Relaxed structures: I4/mmm Pt2Si(101) on P4/mmm TiAlN2(001) [rock salt (100)]

3 cells of Pt2Si(101) on 5 of TiAlN2(001), with [1-1-1] along [110]; the film is strained by +2.8% and −1.5% in the plane and −0.6% along its normal. The learned potential PET-MAD placed the film on the substrate, for up to three pairs of terminations. DFT then relaxed up to 6 Å on each side of the interface, with the rest of the substrate held and the rest of the film rigid, and the same atoms of each slab alone.

The interface (15 Al, 30 N, 24 Pt, 12 Si and 15 Ti atoms), relaxed in r2SCAN+rVV10:
96
Lattice="2.9234 2.9234 0 -8.7701 5.8468 0 0 0 38.4" pbc="T T F"
N -1.466 1.462 7.281
N 1.457 1.462 7.281
N -4.39 4.386 7.281
N -1.466 4.386 7.281
N -4.39 7.309 7.281
Al 0 0.003 7.368
Al -2.924 2.926 7.368
Al 0 2.926 7.368
Al -5.847 5.849 7.368
Al -2.924 5.849 7.368
Ti -1.462 1.462 9.44
Ti 1.461 1.462 9.44
N -2.924 2.923 9.446
N -0.001 2.923 9.446
N 2.923 2.923 9.446
Ti -4.386 4.385 9.44
Ti -1.462 4.385 9.44
N -5.847 5.847 9.446
N -2.924 5.846 9.446
Ti -4.386 7.308 9.44
Al 0 0 11.524
N -1.462 1.462 11.524
N 1.462 1.462 11.524
Al -2.923 2.923 11.524
Al 0 2.923 11.524
N -4.385 4.385 11.524
N -1.462 4.385 11.524
Al -5.847 5.847 11.524
Al -2.923 5.847 11.524
N -4.385 7.308 11.524
Ti -1.461 1.458 13.632
Ti 1.458 1.461 13.633
N -2.925 2.923 13.592
N -0.001 2.922 13.604
Ti -4.387 4.385 13.628
Ti -1.465 4.386 13.624
N -5.848 5.845 13.602
N -2.926 5.847 13.588
Ti -4.384 7.304 13.628
N -5.847 8.767 13.601
N -1.46 1.457 15.688
N -4.39 4.385 15.679
N -1.471 4.392 15.691
N -7.302 7.294 15.731
N -4.39 7.307 15.712
Al -2.944 2.94 15.758
Al -0.003 2.922 15.751
Al 2.919 2.921 15.752
Al -5.83 5.824 15.76
Al -2.928 5.846 15.772
N -2.914 2.912 17.694
N -0.013 2.934 17.703
N -5.819 5.809 17.728
N -2.951 5.867 17.689
N -5.839 8.748 17.678
Ti -1.457 4.377 17.897
Ti -4.383 7.294 17.889
Ti -1.457 1.453 17.962
Ti 1.42 1.489 17.976
Ti -4.33 4.322 18.191
Pt -5.962 5.901 19.924
Pt -2.008 4.942 20.295
Pt -1.052 1.082 20.387
Si -0.38 3.34 20.83
Si -5.258 8.171 20.823
Si -4.311 4.315 20.888
Pt 1.303 1.643 21.707
Pt -3.696 6.607 21.683
Pt -2.684 2.723 21.791
Pt -0.331 3.354 23.31
Pt -4.283 4.374 23.326
Pt -5.235 8.249 23.338
Si 1.298 1.75 24.125
Si -3.588 6.636 24.12
Si -2.606 2.739 24.155
Pt -0.958 1.119 24.94
Pt -1.933 5.016 24.94
Pt -5.831 5.991 24.94
Pt 1.429 1.813 26.581
Pt -2.469 2.787 26.581
Pt -3.443 6.685 26.581
Si -0.832 1.162 27.375
Si -1.807 5.06 27.375
Si -5.705 6.034 27.375
Pt -0.164 3.439 28.197
Pt -4.062 4.414 28.197
Pt -7.959 5.388 28.197
Pt -0.819 1.196 29.768
Pt -1.794 5.093 29.768
Pt -5.691 6.068 29.768
Si -0.19 3.49 30.73
Si -4.088 4.465 30.73
Si -7.986 5.439 30.73
Pt 1.444 1.858 31.172
Pt -2.453 2.832 31.172
Pt -3.428 6.73 31.172

The strained slab of I4/mmm Pt2Si(101) alone (24 Pt and 12 Si atoms), relaxed in r2SCAN+rVV10:
36
Lattice="2.9234 2.9234 0 -8.7701 5.8468 0 0 0 24" pbc="T T F"
Pt -1.039 1.012 6.584
Pt -2.014 4.91 6.584
Pt -5.911 5.885 6.584
Si -0.379 3.281 7.06
Si -4.276 4.256 7.06
Si -5.251 8.154 7.061
Pt 1.228 1.675 7.981
Pt -2.67 2.649 7.981
Pt -3.644 6.547 7.981
Pt -0.401 3.331 9.564
Pt -4.299 4.306 9.564
Pt -5.273 8.204 9.564
Si 1.235 1.711 10.383
Si -2.663 2.685 10.383
Si -3.638 6.583 10.383
Pt -1.024 1.065 11.181
Pt -1.999 4.962 11.181
Pt -5.897 5.937 11.181
Pt 1.363 1.758 12.822
Pt -2.535 2.733 12.822
Pt -3.509 6.631 12.822
Si -0.898 1.108 13.617
Si -1.873 5.006 13.617
Si -5.771 5.98 13.617
Pt -0.23 3.385 14.438
Pt -4.128 4.359 14.438
Pt -5.102 8.257 14.438
Pt -0.885 1.141 16.009
Pt -1.859 5.039 16.009
Pt -5.757 6.014 16.009
Si -0.256 3.436 16.971
Si -4.154 4.411 16.971
Si -8.052 5.385 16.971
Pt 1.378 1.803 17.413
Pt -2.519 2.778 17.413
Pt -3.494 6.676 17.413

The interface (15 Al, 30 N, 24 Pt, 12 Si and 15 Ti atoms), relaxed in r2SCAN+rVV10:
96
Lattice="2.9234 2.9234 0 -8.7701 5.8468 0 0 0 38.4" pbc="T T F"
Ti -1.467 1.46 7.301
Ti 1.457 1.46 7.301
N -2.928 2.923 7.251
N -0.005 2.923 7.251
N 2.918 2.923 7.251
Ti -4.39 4.384 7.301
Ti -1.467 4.384 7.301
N -5.852 5.846 7.251
N -2.929 5.846 7.251
Ti -4.39 7.307 7.301
Al 0 0 9.308
N -1.463 1.462 9.308
N 1.46 1.462 9.308
Al -2.923 2.924 9.308
Al 0 2.924 9.308
N -4.386 4.385 9.308
N -1.463 4.385 9.308
Al -5.846 5.847 9.308
Al -2.923 5.847 9.308
N -4.386 7.309 9.308
N 0 0 11.388
Ti -1.462 1.462 11.388
Ti 1.462 1.462 11.388
N -2.923 2.923 11.388
N 0 2.923 11.388
Ti -4.385 4.385 11.388
Ti -1.462 4.385 11.388
N -5.847 5.847 11.388
N -2.923 5.847 11.388
Ti -4.385 7.308 11.388
N -1.466 1.455 13.474
N 1.455 1.457 13.477
Al -2.927 2.926 13.523
Al -0.004 2.92 13.522
Al 2.921 2.919 13.526
N -4.382 4.388 13.479
N -1.464 4.39 13.473
Al -5.846 5.846 13.523
Al -2.924 5.85 13.528
N -4.384 7.31 13.475
N -2.924 2.928 15.532
N -0.014 2.915 15.521
N -5.843 5.849 15.528
N -2.921 5.854 15.539
N -5.855 8.76 15.537
Ti -1.474 1.462 15.694
Ti -4.391 4.39 15.703
Ti -1.463 4.381 15.694
Ti -7.307 7.301 15.694
Ti -4.385 7.309 15.706
N -1.52 1.352 17.652
N 1.343 1.421 17.658
N -4.303 4.445 17.7
N -1.448 4.445 17.654
N -4.338 7.343 17.671
Al -2.897 2.932 18.039
Al -0.054 2.904 18.01
Al -2.898 5.87 17.978
Al -5.875 8.731 17.965
Al -5.839 5.862 18.118
Pt -1.344 2.742 20.276
Pt -5.308 3.649 20.345
Pt -6.253 7.544 20.269
Si 0.229 1.042 20.87
Si -0.696 4.978 20.855
Si -4.625 5.957 20.904
Pt 0.892 3.338 21.766
Pt -3.008 4.32 21.788
Pt -6.901 5.326 21.795
Pt 0.245 1.116 23.37
Pt -0.726 5.004 23.356
Pt -4.615 5.994 23.384
Si 0.914 3.391 24.168
Si -2.986 4.361 24.18
Si -6.881 5.346 24.183
Pt -1.347 2.749 24.983
Pt -5.245 3.723 24.983
Pt -6.219 7.621 24.983
Pt 1.041 3.443 26.624
Pt -2.857 4.417 26.624
Pt -6.755 5.391 26.624
Si -1.221 2.792 27.418
Si -5.118 3.767 27.418
Si -6.093 7.664 27.418
Pt 0.422 1.171 28.24
Pt -0.552 5.069 28.24
Pt -4.45 6.044 28.24
Pt -1.207 2.826 29.81
Pt -5.105 3.8 29.81
Pt -6.08 7.698 29.81
Si 0.396 1.223 30.772
Si -0.578 5.121 30.772
Si -4.476 6.095 30.772
Pt 1.056 3.488 31.214
Pt -2.842 4.462 31.214
Pt -6.739 5.437 31.214
